Relaxed point defects in SrCu2GeSe4 (Ama2)

Each is one defect in a periodic cell, named by the atoms that it adds and removes. Nearby atoms may have rearranged, and its site needn't be the most stable one. Unless it was free, the lattice is the bulk crystal's, which may come from another functional.

Se in place of one Sr atom (Cu12Ge6Se25Sr5, charge -1, atomic moments summing to 0.8 μB), loosely relaxed in r2SCAN:
48
Lattice="-10.7618 0 0 0 -10.8174 0 0 -5.4087 9.8542" pbc="T T T"
Sr -5.418 -10.758 0.123
Cu -9.254 -2.961 0.526
Cu -1.353 -7.721 0.647
Ge -2.589 -3.662 0.627
Cu -3.973 -7.666 0.672
Ge -8.112 -6.98 0.692
Cu -6.742 -3.015 0.664
Se -2.677 -9.55 1.623
Se -9.934 -8.168 1.614
Se -6.202 -8.098 1.606
Se -4.549 -2.649 1.606
Se -8.041 -1.104 1.575
Se -2.667 -5.89 1.684
Se -8.036 -4.823 1.709
Se -0.592 -2.852 1.708
Sr -10.722 -5.476 3.328
Sr -5.337 -5.358 3.274
Ge -8.029 -12.418 3.892
Ge -2.684 -9.155 3.935
Cu -6.782 -8.469 3.928
Cu -9.36 -8.388 3.946
Cu -3.972 -2.299 3.884
Cu -1.318 -2.271 3.925
Se -2.686 -11.328 4.939
Se -8.077 -10.266 4.947
Se -4.576 -8.048 4.859
Se -7.996 -6.509 4.876
Se -2.652 -4.142 4.851
Se -9.876 -2.763 4.904
Se -6.173 -2.719 4.919
Se -0.81 -8.051 5.007
Sr -10.736 -10.873 6.533
Sr -5.432 -10.818 6.576
Cu -3.939 -7.979 7.132
Ge -2.68 -14.389 7.162
Ge -8.014 -6.953 7.222
Cu -9.353 -13.887 7.256
Cu -6.768 -13.94 7.272
Cu -1.276 -7.711 7.453
Se -3.118 -5.839 7.901
Se -9.773 -8.328 8.065
Se -4.575 -13.357 8.198
Se -0.798 -13.444 8.187
Se -8.066 -11.973 8.193
Se -2.675 -9.728 8.166
Se -6.17 -8.153 8.174
Se -8.091 -4.865 8.326
Se -1.6 -6.566 9.631

Se in place of one Sr atom (Cu12Ge6Se25Sr5, charge -3, atomic moments summing to 0.7 μB), loosely relaxed in r2SCAN:
48
Lattice="-10.7618 0 0 0 -10.8174 0 0 -5.4087 9.8542" pbc="T T T"
Cu -9.357 -2.695 0.532
Ge -2.584 -3.53 0.567
Cu -1.343 -7.7 0.711
Ge -8.083 -6.989 0.728
Cu -6.835 -3.028 0.668
Cu -3.967 -7.687 0.777
Se -9.911 -8.186 1.645
Se -6.208 -8.196 1.613
Se -2.668 -5.857 1.581
Se -4.609 -2.687 1.611
Se -7.964 -1.064 1.625
Se -2.634 -9.592 1.678
Se -8.049 -4.825 1.732
Se -0.6 -2.875 1.769
Sr -5.323 -5.421 3.228
Sr -0.027 -5.504 3.317
Ge -8.032 -12.447 3.937
Cu -6.826 -8.489 3.928
Cu -3.981 -2.365 3.892
Ge -2.692 -9.172 3.965
Cu -9.367 -8.454 3.97
Cu -1.353 -2.364 3.986
Se -2.714 -4.347 4.606
Se -4.621 -8.105 4.875
Se -8.016 -6.529 4.886
Se -2.693 -11.396 4.989
Se -8.066 -10.302 5.018
Se -0.795 -8.12 4.987
Se -9.885 -2.79 4.977
Se -6.173 -2.763 4.961
Sr -10.743 -10.87 6.625
Sr -5.399 -10.848 6.645
Ge -2.657 -14.038 6.953
Cu -3.985 -7.902 7.139
Ge -8.026 -6.958 7.24
Cu -9.309 -13.898 7.341
Cu -6.733 -13.913 7.316
Cu -1.307 -7.744 7.392
Se -2.874 -5.787 7.447
Se -2.691 -9.7 8.131
Se -9.816 -8.258 8.086
Se -8.042 -11.93 8.231
Se -6.173 -8.157 8.199
Se -4.607 -13.351 8.336
Se -0.715 -13.412 8.286
Se -7.999 -4.877 8.369
Se -1.947 -6.395 9.538
Sr -5.093 -5.434 9.755

Se in place of one Cu atom (Cu11Ge6Se25Sr6, charge +1), loosely relaxed in r2SCAN:
48
Lattice="-10.7618 0 0 0 -10.8174 0 0 -5.4087 9.8542" pbc="T T T"
Sr -5.36 -10.815 0.072
Sr -0.043 -10.828 0.061
Cu -1.713 -7.703 0.431
Ge -7.953 -6.866 0.641
Cu -6.742 -3.006 0.632
Ge -2.685 -3.808 0.689
Cu -9.304 -2.988 0.69
Cu -4.166 -7.762 0.76
Se -10.157 -7.89 1.186
Se -2.711 -9.641 1.613
Se -0.787 -2.683 1.623
Se -4.542 -2.638 1.641
Se -2.725 -5.957 1.73
Se -8.04 -1.085 1.701
Se -6.32 -8.177 1.756
Se -8.003 -4.77 1.76
Se -9.74 -9.234 3.042
Sr -10.697 -5.35 3.388
Sr -5.359 -5.45 3.454
Cu -7.589 -8.466 3.79
Cu -3.94 -2.351 3.947
Cu -1.329 -2.377 3.94
Ge -2.689 -9.258 3.954
Ge -7.98 -12.395 4.063
Se -0.728 -8.121 4.826
Se -4.539 -8.17 4.886
Se -8.004 -6.425 4.947
Se -2.668 -4.263 4.887
Se -6.132 -2.775 4.939
Se -9.877 -2.729 4.943
Se -2.589 -11.397 4.984
Se -7.896 -10.356 5.278
Sr -5.213 -10.851 6.674
Sr -10.711 -10.835 6.66
Cu -3.847 -7.762 7.107
Ge -2.726 -14.657 7.21
Cu -1.301 -7.748 7.247
Ge -8.01 -6.931 7.239
Cu -6.767 -13.882 7.259
Cu -9.303 -13.844 7.273
Se -0.851 -13.499 8.097
Se -7.976 -11.896 8.17
Se -2.615 -9.651 8.209
Se -9.875 -8.119 8.188
Se -6.132 -8.084 8.164
Se -4.58 -13.528 8.256
Se -2.681 -5.982 8.256
Se -8.073 -4.825 8.376

Se in place of one Ge atom (Cu12Ge5Se25Sr6, charge +1, atomic moments summing to 0.8 μB), relaxed in r2SCAN:
48
Lattice="-10.7618 0 0 0 -10.8174 0 0 -5.4087 9.8542" pbc="T T T"
Sr -5.373 -10.818 0.029
Sr -0.013 -10.816 0.021
Se -8.097 -7.143 0.548
Cu -9.369 -3.074 0.631
Cu -6.777 -3.088 0.619
Cu -3.983 -7.771 0.682
Cu -1.387 -7.768 0.686
Ge -2.697 -3.832 0.652
Se -2.701 -9.666 1.617
Se -8.09 -4.876 1.583
Se -4.572 -2.695 1.593
Se -0.828 -2.677 1.582
Se -8.065 -1.209 1.595
Se -6.124 -8.194 1.742
Se -2.693 -5.964 1.716
Se -10.043 -8.225 1.787
Sr -5.365 -5.405 3.329
Sr -0.024 -5.416 3.326
Ge -8.081 -12.474 3.94
Cu -3.983 -2.374 3.901
Cu -1.4 -2.384 3.892
Ge -2.699 -9.247 3.952
Cu -6.765 -8.501 4.019
Cu -9.383 -8.502 4.056
Se -4.551 -8.07 4.912
Se -0.852 -8.063 4.917
Se -8.067 -6.562 4.886
Se -2.686 -4.238 4.922
Se -9.958 -2.779 4.867
Se -6.192 -2.765 4.865
Se -2.689 -11.405 4.957
Se -8.069 -10.317 4.986
Sr -5.317 -10.797 6.599
Sr -0.051 -10.809 6.597
Cu -9.358 -13.803 7.196
Cu -6.781 -13.796 7.194
Cu -1.403 -7.758 7.239
Cu -3.975 -7.735 7.224
Ge -8.079 -6.936 7.237
Ge -2.696 -14.609 7.256
Se -8.053 -11.813 7.864
Se -4.573 -13.463 8.214
Se -0.812 -13.461 8.211
Se -2.689 -9.656 8.179
Se -9.938 -8.108 8.165
Se -6.205 -8.095 8.153
Se -2.692 -5.948 8.283
Se -8.077 -4.784 8.275

Sr in place of one Se atom (Cu12Ge6Se23Sr7, charge +2), loosely relaxed in r2SCAN:
48
Lattice="-10.7618 0 0 0 -10.8174 0 0 -5.4087 9.8542" pbc="T T T"
Cu -3.962 -7.718 0.613
Cu -1.414 -7.738 0.632
Ge -8.075 -6.943 0.637
Cu -9.479 -3.335 0.648
Ge -2.694 -3.749 0.669
Cu -6.658 -3.349 0.657
Se -2.7 -9.623 1.573
Se -9.944 -8.151 1.592
Se -6.195 -8.133 1.586
Se -4.598 -2.559 1.635
Se -0.783 -2.563 1.63
Se -2.699 -5.913 1.698
Sr -8.046 -10.499 1.795
Se -8.083 -4.829 1.804
Sr -5.321 -5.391 3.446
Sr -0.068 -5.397 3.434
Ge -8.079 -12.859 3.753
Ge -2.698 -9.294 3.929
Cu -1.333 -2.343 3.95
Cu -9.359 -8.462 3.978
Cu -6.786 -8.46 3.977
Cu -4.046 -2.345 3.952
Se -8.079 -10.384 4.828
Se -0.83 -8.117 4.847
Se -2.687 -4.214 4.825
Se -4.565 -8.124 4.863
Se -2.691 -11.417 4.982
Se -8.066 -6.563 4.96
Se -9.938 -2.864 5.043
Se -6.214 -2.843 5.036
Sr -10.714 -10.874 6.519
Sr -5.432 -10.868 6.53
Ge -2.694 -14.581 7.138
Cu -4.024 -7.938 7.165
Cu -1.352 -7.928 7.153
Ge -8.08 -7.066 7.29
Cu -9.357 -13.946 7.365
Cu -6.809 -13.935 7.352
Se -2.683 -6.035 7.932
Se -4.551 -13.478 8.174
Se -0.848 -13.456 8.179
Se -8.068 -11.96 8.164
Se -2.685 -9.678 8.2
Se -9.946 -8.194 8.226
Se -6.202 -8.173 8.234
Se -8.081 -4.951 8.475
Sr -5.02 -5.432 9.55
Sr -0.349 -5.434 9.57

Sr in place of one Se atom (Cu12Ge6Se23Sr7, charge +4), loosely relaxed in r2SCAN:
48
Lattice="-10.7618 0 0 0 -10.8174 0 0 -5.4087 9.8542" pbc="T T T"
Sr -0.081 -0.028 0.037
Sr -5.291 -10.837 0.067
Cu -3.918 -7.721 0.547
Cu -1.406 -7.716 0.597
Ge -8.075 -6.847 0.562
Cu -9.394 -2.994 0.601
Cu -6.773 -3.003 0.599
Ge -2.687 -3.797 0.768
Se -9.932 -8.08 1.404
Se -6.17 -8.008 1.395
Se -2.694 -9.638 1.557
Se -4.578 -2.646 1.621
Se -0.815 -2.623 1.636
Se -8.067 -1.026 1.588
Se -2.689 -5.981 1.715
Se -8.096 -4.727 1.718
Sr -5.304 -5.258 3.315
Sr -0.094 -5.284 3.314
Ge -8.098 -2.315 3.538
Cu -9.598 -8.029 3.67
Cu -6.551 -7.98 3.651
Ge -2.713 -9.37 3.893
Cu -4.015 -2.402 3.931
Cu -1.34 -2.391 3.954
Se -8.085 -6.639 4.84
Se -2.69 -4.316 4.822
Se -6.225 -13.26 4.936
Se -2.699 -11.506 4.941
Se -0.784 -8.346 4.927
Se -9.929 -13.337 4.983
Se -4.655 -8.397 4.957
Sr -8.009 -9.817 5.707
Sr -4.888 -11 7.049
Sr -0.462 -10.987 6.974
Ge -2.692 -3.994 7.145
Cu -9.376 -13.94 7.244
Cu -6.789 -13.909 7.175
Cu -4.031 -7.753 7.194
Cu -1.331 -7.745 7.188
Ge -8.076 -6.918 7.273
Se -8.074 -11.931 8.03
Se -9.886 -8.253 8.084
Se -6.254 -8.24 8.087
Se -4.565 -13.739 8.15
Se -0.842 -13.694 8.163
Se -2.683 -6.082 8.217
Se -2.664 -9.531 8.297
Se -8.056 -4.837 8.325

Sr in place of one Se atom (Cu12Ge6Se23Sr7, charge -2), relaxed in r2SCAN:
48
Lattice="-10.7618 0 0 0 -10.8174 0 0 -5.4087 9.8542" pbc="T T T"
Ge -2.419 -3.576 0.512
Cu -6.699 -3.178 0.506
Cu -3.96 -7.751 0.684
Cu -1.407 -7.758 0.681
Ge -8.107 -6.858 0.654
Cu -9.557 -3.027 0.897
Se -2.723 -9.681 1.535
Se -6.23 -8.148 1.513
Se -9.93 -8.131 1.589
Se -2.639 -5.857 1.632
Se -4.717 -2.469 1.605
Se -8.069 -4.661 1.695
Sr -8.161 -10.687 1.882
Se -10.689 -1.397 2.167
Sr -5.312 -5.313 3.237
Sr -10.705 -5.445 3.409
Ge -7.985 -12.929 3.889
Ge -2.666 -9.31 3.886
Cu -6.762 -8.463 3.912
Cu -4.087 -2.305 3.884
Cu -9.286 -8.384 3.988
Cu -1.197 -2.267 3.984
Se -4.535 -8.095 4.741
Se -7.909 -6.44 4.653
Se -2.604 -4.163 4.689
Se -8.055 -10.348 4.915
Se -0.787 -8.152 4.883
Se -2.729 -11.434 4.957
Se -9.845 -2.996 5.196
Se -6.122 -2.956 5.187
Sr -5.475 -10.925 6.563
Sr 0 -10.928 6.561
Ge -2.708 -14.581 7.055
Cu -4.09 -8.025 7.081
Ge -8.414 -7.234 7.14
Cu -1.5 -8.092 7.182
Cu -9.334 -14.063 7.519
Cu -6.826 -14.043 7.502
Se -2.79 -6.069 7.775
Se -2.933 -9.88 8.114
Se -6.3 -8.226 8.069
Se -4.549 -13.535 8.233
Se -0.865 -13.518 8.212
Se -8.097 -11.978 8.162
Se -10.35 -8.605 8.566
Se -8.121 -5.05 8.618
Sr -0.351 -5.613 9.403
Sr -5.153 -5.565 9.471

Sr in place of one Se atom (Cu12Ge6Se23Sr7, charge -4), loosely relaxed in r2SCAN:
48
Lattice="-10.7618 0 0 0 -10.8174 0 0 -5.4087 9.8542" pbc="T T T"
Ge -2.434 -3.632 0.522
Cu -6.78 -3.06 0.502
Cu -3.978 -7.843 0.683
Cu -1.395 -7.759 0.671
Ge -7.799 -6.857 0.818
Cu -9.56 -2.795 0.837
Se -2.627 -9.706 1.546
Se -6.103 -8.691 1.537
Se -9.895 -8.094 1.553
Se -2.706 -5.922 1.626
Se -4.642 -2.52 1.567
Sr -8.277 -10.625 2.016
Se -8.119 -4.181 2.026
Se -0.05 -1.328 2.198
Sr -5.376 -5.282 3.144
Sr -10.699 -5.456 3.307
Ge -8.041 -2.286 3.743
Ge -2.665 -9.296 3.891
Cu -6.755 -8.42 3.882
Cu -4.021 -2.322 3.856
Cu -9.32 -8.291 3.962
Cu -1.215 -2.29 4.035
Se -7.885 -6.344 4.534
Se -4.526 -8.058 4.75
Se -2.618 -4.229 4.68
Se -0.807 -8.13 4.915
Se -2.74 -11.422 4.994
Se -8.11 -10.145 5.015
Se -6.117 -2.966 5.118
Se -9.881 -3.069 5.179
Sr -10.649 -10.95 6.537
Sr -5.588 -10.938 6.561
Ge -2.717 -14.605 7.057
Cu -4.072 -8.021 7.075
Ge -8.389 -7.294 7.052
Cu -1.496 -8.121 7.23
Cu -9.351 -14.091 7.512
Cu -6.844 -14.088 7.452
Se -2.776 -6.079 7.835
Se -2.948 -9.907 8.119
Se -6.272 -8.238 8.089
Se -4.577 -13.552 8.212
Se -0.871 -13.492 8.19
Se -8.081 -12.059 8.169
Se -10.297 -8.583 8.537
Se -8.151 -5.12 8.567
Sr -0.346 -5.553 9.397
Sr -5.182 -5.579 9.49

Sr in place of one Se atom (Cu12Ge6Se23Sr7, charge +1, atomic moments summing to 0.6 μB), loosely relaxed in r2SCAN:
48
Lattice="-10.7618 0 0 0 -10.8174 0 0 -5.4087 9.8542" pbc="T T T"
Cu -3.959 -7.749 0.648
Ge -8.088 -6.967 0.634
Cu -1.407 -7.755 0.673
Ge -2.69 -3.7 0.669
Cu -9.441 -3.207 0.673
Cu -6.734 -3.209 0.67
Se -2.698 -9.672 1.572
Se -9.941 -8.235 1.597
Se -6.202 -8.18 1.584
Se -4.686 -2.488 1.639
Se -0.713 -2.459 1.645
Se -2.702 -5.92 1.698
Sr -8.034 -10.609 1.813
Se -8.088 -4.81 1.76
Sr -5.333 -5.374 3.389
Sr -0.061 -5.387 3.382
Ge -8.099 -2.079 3.789
Ge -2.7 -9.295 3.918
Cu -4.059 -2.341 3.941
Cu -9.357 -8.465 3.983
Cu -6.782 -8.456 3.97
Cu -1.321 -2.34 3.952
Se -0.833 -8.107 4.834
Se -2.692 -4.212 4.808
Se -8.074 -10.369 4.853
Se -4.561 -8.113 4.854
Se -8.07 -6.536 4.935
Se -2.693 -11.42 4.977
Se -9.949 -2.908 5.086
Se -6.211 -2.872 5.056
Sr -10.71 -10.884 6.518
Sr -5.429 -10.875 6.529
Ge -2.692 -14.575 7.133
Cu -1.355 -7.935 7.148
Cu -4.005 -7.95 7.166
Ge -8.077 -7.061 7.266
Cu -9.355 -13.97 7.408
Cu -6.799 -13.953 7.374
Se -2.678 -6.031 7.93
Se -8.067 -11.968 8.146
Se -4.547 -13.474 8.192
Se -0.851 -13.447 8.2
Se -2.67 -9.711 8.173
Se -9.94 -8.204 8.206
Se -6.201 -8.187 8.206
Se -8.065 -4.962 8.482
Sr -5.045 -5.437 9.547
Sr -0.32 -5.43 9.56

Sr in place of one Se atom (Cu12Ge6Se23Sr7, charge -1, atomic moments summing to 0.7 μB), loosely relaxed in r2SCAN:
48
Lattice="-10.7618 0 0 0 -10.8174 0 0 -5.4087 9.8542" pbc="T T T"
Ge -8.126 -6.901 0.646
Ge -2.429 -3.598 0.562
Cu -6.666 -3.263 0.636
Cu -1.43 -7.751 0.666
Cu -3.982 -7.746 0.69
Cu -9.559 -3.018 0.771
Se -2.737 -9.678 1.536
Se -6.248 -8.157 1.538
Se -9.961 -8.159 1.582
Se -2.673 -5.877 1.645
Se -4.651 -2.515 1.601
Se -8.172 -4.703 1.698
Sr -8.193 -10.686 1.856
Se -10.703 -1.455 2.109
Sr -5.312 -5.35 3.266
Sr -0.031 -5.459 3.414
Ge -2.715 -9.323 3.883
Cu -6.808 -8.467 3.921
Cu -4.069 -2.335 3.89
Ge -7.996 -2.145 3.867
Cu -9.353 -8.457 3.975
Cu -1.192 -2.264 3.981
Se -2.612 -4.169 4.71
Se -4.58 -8.122 4.776
Se -8.04 -6.504 4.759
Se -8.059 -10.38 4.895
Se -0.841 -8.17 4.851
Se -2.731 -11.443 4.952
Se -9.857 -3.007 5.18
Se -6.129 -2.969 5.16
Sr -10.753 -10.925 6.514
Sr -5.441 -10.93 6.557
Ge -2.708 -14.585 7.076
Cu -4.088 -8.001 7.101
Cu -1.481 -8.06 7.165
Ge -8.202 -7.162 7.226
Cu -9.337 -14.02 7.498
Cu -6.809 -14.016 7.477
Se -2.78 -6.063 7.821
Se -2.856 -9.836 8.117
Se -4.545 -13.514 8.232
Se -0.871 -13.472 8.193
Se -8.086 -11.966 8.16
Se -6.239 -8.263 8.189
Se -10.126 -8.368 8.317
Se -8.098 -5.019 8.581
Sr -0.376 -5.505 9.405
Sr -5.097 -5.515 9.542

Sr in place of one Se atom (Cu12Ge6Se23Sr7, charge -3, atomic moments summing to 0.7 μB), loosely relaxed in r2SCAN:
48
Lattice="-10.7618 0 0 0 -10.8174 0 0 -5.4087 9.8542" pbc="T T T"
Ge -2.385 -3.674 0.546
Cu -6.67 -3.156 0.603
Cu -3.985 -7.851 0.684
Cu -1.397 -7.762 0.674
Ge -7.833 -6.84 0.752
Cu -9.583 -2.861 0.782
Se -2.647 -9.714 1.547
Se -6.123 -8.632 1.575
Se -9.902 -8.094 1.551
Se -2.73 -5.943 1.624
Se -4.556 -2.573 1.567
Sr -8.295 -10.618 2.03
Se -8.148 -4.242 2.034
Se -0.056 -1.383 2.142
Sr -5.372 -5.355 3.194
Sr -0.016 -5.463 3.307
Ge -8.048 -2.297 3.703
Ge -2.695 -9.311 3.887
Cu -6.789 -8.387 3.918
Cu -4.006 -2.383 3.871
Cu -9.354 -8.299 3.971
Cu -1.26 -2.301 4.001
Se -7.983 -6.373 4.708
Se -2.632 -4.252 4.73
Se -4.55 -8.077 4.779
Se -0.845 -8.128 4.876
Se -2.76 -11.432 4.982
Se -8.112 -10.149 4.995
Se -9.907 -3.069 5.126
Se -6.129 -2.994 5.082
Sr -10.659 -10.947 6.463
Sr -5.578 -10.944 6.51
Ge -2.722 -14.602 7.08
Cu -4.083 -8.017 7.099
Cu -1.49 -8.096 7.186
Ge -8.248 -7.188 7.16
Cu -9.36 -14.075 7.434
Cu -6.833 -14.057 7.412
Se -2.776 -6.075 7.869
Se -8.108 -12.059 8.11
Se -2.897 -9.876 8.112
Se -4.577 -13.544 8.208
Se -0.875 -13.478 8.182
Se -6.252 -8.238 8.169
Se -10.164 -8.41 8.364
Se -8.126 -5.069 8.551
Sr -0.323 -5.472 9.435
Sr -5.149 -5.531 9.6

Sr in place of one Cu atom (Cu11Ge6Se24Sr7, charge +1), loosely relaxed in r2SCAN:
48
Lattice="-10.7618 0 0 0 -10.8174 0 0 -5.4087 9.8542" pbc="T T T"
Sr -5.392 -10.83 0.029
Cu -1.787 -7.669 0.352
Ge -8.035 -6.811 0.6
Ge -2.727 -3.78 0.715
Cu -9.346 -2.975 0.687
Cu -6.733 -3.033 0.662
Cu -4.203 -7.84 0.768
Se -10.197 -7.548 1.113
Se -2.649 -9.629 1.622
Se -0.826 -2.622 1.597
Se -6.392 -8.213 1.719
Se -2.799 -5.948 1.709
Se -4.564 -2.58 1.654
Se -8.131 -1.059 1.72
Se -8.015 -4.734 1.75
Sr -9.335 -9.304 3.178
Sr -10.76 -5.336 3.344
Sr -5.395 -5.415 3.357
Cu -1.38 -2.34 3.903
Ge -2.66 -9.231 3.964
Cu -3.979 -2.308 3.976
Ge -7.96 -12.465 4.069
Cu -6.615 -8.524 4.199
Se -2.691 -4.26 4.824
Se -9.913 -13.493 4.94
Se -0.764 -8.131 4.889
Se -4.449 -8.007 4.929
Se -8.063 -6.648 4.856
Se -2.625 -11.374 5.005
Se -6.136 -2.851 4.954
Se -7.757 -10.398 5.293
Sr -5.164 -10.873 6.778
Sr -10.747 -10.819 6.792
Ge -2.747 -14.695 7.147
Cu -1.377 -7.765 7.19
Ge -8.072 -6.987 7.201
Cu -6.755 -13.922 7.268
Cu -9.308 -13.813 7.253
Cu -3.989 -7.83 7.253
Se -0.893 -13.538 8.052
Se -7.922 -11.896 8.125
Se -4.576 -13.572 8.241
Se -2.645 -9.647 8.242
Se -9.925 -8.119 8.205
Se -6.213 -8.117 8.193
Se -2.732 -6.002 8.214
Se -8.103 -4.852 8.295
Sr -0.119 -5.398 9.654

Cu in place of one Se atom (Cu13Ge6Se23Sr6, charge +1), loosely relaxed in r2SCAN:
48
Lattice="-10.7618 0 0 0 -10.8174 0 0 -5.4087 9.8542" pbc="T T T"
Cu -9.481 -3.472 0.549
Cu -3.991 -7.849 0.648
Cu -1.389 -7.841 0.641
Ge -8.075 -7.065 0.605
Ge -2.691 -3.884 0.637
Cu -6.653 -3.469 0.566
Se -2.683 -9.702 1.616
Se -9.864 -8.324 1.637
Se -6.276 -8.315 1.632
Se -4.574 -2.714 1.579
Se -0.8 -2.719 1.572
Se -2.699 -6.031 1.693
Se -8.074 -4.917 1.752
Cu -8.073 -9.909 2.634
Sr -0.043 -5.324 3.439
Sr -5.333 -5.319 3.459
Ge -8.074 -12.308 3.552
Ge -2.695 -9.229 3.942
Cu -3.993 -2.323 3.895
Cu -1.381 -2.328 3.891
Cu -9.387 -8.39 4.082
Cu -6.76 -8.385 4.067
Se -9.899 -13.442 4.8
Se -6.238 -13.417 4.799
Se -4.546 -8.039 4.903
Se -0.849 -8.02 4.887
Se -8.064 -6.465 4.923
Se -2.683 -4.19 4.904
Se -2.683 -11.373 4.966
Se -8.075 -10.25 5.089
Sr -5.349 -10.838 6.566
Sr -0.024 -10.843 6.559
Cu -9.347 -13.864 7.112
Cu -6.793 -13.852 7.11
Ge -2.69 -14.628 7.241
Cu -3.985 -7.8 7.218
Cu -1.386 -7.788 7.21
Ge -8.076 -6.966 7.256
Se -8.064 -11.957 8.127
Se -4.595 -13.522 8.182
Se -0.791 -13.504 8.173
Se -2.679 -9.68 8.153
Se -9.936 -8.134 8.193
Se -6.209 -8.117 8.203
Se -2.686 -5.986 8.238
Se -8.076 -4.828 8.302
Sr -5.312 -5.454 9.779
Sr -0.066 -5.458 9.783

Cu in place of one Se atom (Cu13Ge6Se23Sr6, charge -1), relaxed in r2SCAN:
48
Lattice="-10.7618 0 0 0 -10.8174 0 0 -5.4087 9.8542" pbc="T T T"
Cu -3.95 -7.754 0.64
Ge -8.075 -6.89 0.633
Cu -1.421 -7.757 0.651
Ge -2.691 -3.773 0.721
Cu -9.361 -3.022 0.776
Cu -6.786 -3.019 0.77
Se -9.948 -8.066 1.549
Se -2.687 -9.657 1.615
Se -6.183 -8.03 1.556
Se -0.832 -2.58 1.649
Se -8.072 -1.05 1.612
Se -4.555 -2.596 1.653
Se -2.681 -5.936 1.759
Se -8.078 -4.803 1.806
Sr -10.749 -5.28 3.418
Sr -5.389 -5.28 3.401
Cu -9.359 -8.237 3.828
Cu -6.786 -8.237 3.834
Ge -2.702 -9.243 3.94
Ge -8.062 -11.993 4.031
Cu -4.011 -2.311 3.982
Cu -1.371 -2.301 3.983
Se -9.891 -13.364 4.91
Se -6.256 -13.385 4.908
Se -4.604 -8.115 4.911
Se -0.792 -8.127 4.896
Se -2.679 -4.21 4.916
Se -2.703 -11.353 5.037
Cu -8.071 -9.977 5.138
Se -8.079 -6.617 5.089
Sr -0.059 -10.842 6.743
Sr -5.32 -10.829 6.762
Ge -8.076 -8.392 6.814
Cu -3.993 -7.8 7.226
Cu -1.382 -7.802 7.211
Ge -2.692 -14.669 7.259
Cu -9.362 -13.872 7.258
Cu -6.786 -13.875 7.256
Se -8.075 -4.886 8.065
Se -4.561 -13.508 8.192
Se -0.833 -13.494 8.194
Se -8.067 -11.86 8.168
Se -2.688 -9.677 8.247
Se -9.975 -8.214 8.306
Se -6.179 -8.188 8.302
Se -2.684 -6.004 8.288
Sr -10.536 -5.366 9.72
Sr -5.609 -5.353 9.733

Cu in place of one Se atom (Cu13Ge6Se23Sr6, charge -3), loosely relaxed in r2SCAN:
48
Lattice="-10.7618 0 0 0 -10.8174 0 0 -5.4087 9.8542" pbc="T T T"
Ge -8.11 -7.303 0.342
Ge -2.691 -3.83 0.724
Cu -9.355 -3.107 0.702
Cu -6.804 -3.12 0.68
Cu -4.022 -7.81 0.762
Cu -1.367 -7.816 0.77
Se -2.698 -9.719 1.638
Se -8.093 -4.962 1.576
Se -4.581 -2.655 1.581
Se -0.816 -2.629 1.587
Se -8.064 -1.136 1.63
Se -9.959 -8.234 1.825
Se -6.209 -8.196 1.786
Se -2.692 -5.969 1.792
Sr -10.585 -5.381 3.291
Sr -5.565 -5.379 3.264
Cu -3.988 -2.406 3.908
Cu -1.362 -2.389 3.924
Ge -2.697 -9.231 3.951
Ge -8.062 -12.039 4.064
Cu -9.311 -8.468 4.149
Cu -6.833 -8.435 4.122
Se -6.212 -13.468 4.839
Se -9.915 -13.466 4.859
Se -2.687 -11.393 4.965
Se -4.564 -8.059 4.954
Se -0.833 -8.056 4.955
Se -8.063 -6.303 5.012
Se -2.67 -4.225 4.962
Cu -8.068 -10.177 5.439
Ge -8.082 -8.148 6.593
Sr -5.22 -10.766 6.717
Sr -0.132 -10.778 6.702
Cu -9.35 -13.699 7.243
Cu -6.811 -13.678 7.221
Ge -2.69 -14.564 7.303
Cu -3.986 -7.699 7.268
Cu -1.384 -7.71 7.272
Se -8.049 -11.466 7.503
Se -2.683 -9.631 8.236
Se -9.94 -8.075 8.215
Se -6.209 -8.054 8.205
Se -4.579 -13.418 8.267
Se -0.812 -13.4 8.275
Se -8.068 -4.626 8.265
Se -2.688 -5.904 8.352
Sr -10.512 -16.127 9.832
Sr -5.627 -16.124 9.834

Cu in place of one Se atom (Cu13Ge6Se23Sr6, charge -2, atomic moments summing to 0.8 μB), loosely relaxed in r2SCAN:
48
Lattice="-10.7618 0 0 0 -10.8174 0 0 -5.4087 9.8542" pbc="T T T"
Ge -8.106 -7.179 0.411
Ge -2.694 -3.82 0.726
Cu -9.358 -3.101 0.709
Cu -6.805 -3.103 0.692
Cu -4.002 -7.796 0.76
Cu -1.363 -7.807 0.759
Se -2.691 -9.711 1.631
Se -8.091 -4.932 1.623
Se -4.579 -2.646 1.59
Se -0.821 -2.622 1.589
Se -8.068 -1.119 1.631
Se -9.947 -8.182 1.802
Se -6.211 -8.147 1.757
Se -2.685 -5.963 1.786
Sr -10.636 -5.376 3.314
Sr -5.511 -5.38 3.284
Ge -2.702 -9.247 3.946
Cu -3.995 -2.399 3.919
Cu -1.368 -2.378 3.923
Ge -8.061 -12.036 4.058
Cu -9.324 -8.464 4.132
Cu -6.838 -8.444 4.084
Se -9.913 -13.46 4.839
Se -6.223 -2.66 4.827
Se -4.576 -8.088 4.945
Se -0.836 -8.079 4.947
Se -2.692 -11.4 4.967
Se -8.07 -6.372 5.047
Se -2.671 -4.226 4.951
Cu -8.068 -10.175 5.446
Ge -8.081 -8.189 6.648
Sr -5.196 -10.768 6.733
Sr -0.158 -10.78 6.711
Cu -9.355 -13.698 7.19
Cu -6.785 -13.692 7.181
Ge -2.689 -14.587 7.292
Cu -3.99 -7.72 7.262
Cu -1.383 -7.723 7.265
Se -8.047 -11.526 7.529
Se -2.68 -9.634 8.244
Se -9.942 -8.08 8.229
Se -6.21 -8.059 8.222
Se -8.069 -4.601 8.202
Se -4.566 -13.436 8.264
Se -0.815 -13.423 8.264
Se -2.69 -5.925 8.337
Sr -10.543 -16.132 9.841
Sr -5.597 -16.124 9.846
